Relaxed surfaces of LiZrSe2 (Fd-3m)

Miller indices refer to the conventional cell with roughly a = 10.9 Å. A slab's termination, or an adsorbate's site, needn't be the most stable one. Unless it was free, the lattice is the bulk crystal's, which may come from another functional.

A (100) slab (8 Li, 16 Se and 8 Zr atoms), relaxed in r2SCAN:
32
Lattice="7.6987 0 0 0 7.6987 0 0 0 23.1892" pbc="T T F"
Se 3.97 3.849 7.317
Se 7.578 3.849 7.317
Se 3.882 0 7.475
Se 7.666 0 7.475
Li 1.925 2.046 7.577
Li 1.925 5.652 7.577
Zr 5.774 1.898 7.862
Zr 5.774 5.801 7.862
Li 3.915 3.849 10.015
Li 7.633 3.849 10.015
Se 1.925 2.072 10.175
Se 1.925 5.627 10.175
Zr 0.262 0 10.366
Zr 3.588 0 10.366
Se 5.774 1.861 10.392
Se 5.774 5.837 10.392
Zr 1.925 1.663 12.823
Se 0.063 3.849 12.798
Se 3.786 3.849 12.798
Zr 1.925 6.036 12.823
Se 3.997 0 13.015
Se 7.551 0 13.015
Li 5.774 1.99 13.175
Li 5.774 5.708 13.175
Zr 0.027 3.849 15.327
Zr 3.823 3.849 15.327
Li 3.971 0 15.612
Li 7.577 0 15.612
Se 1.925 1.958 15.714
Se 1.925 5.741 15.714
Se 5.774 2.046 15.872
Se 5.774 5.653 15.872
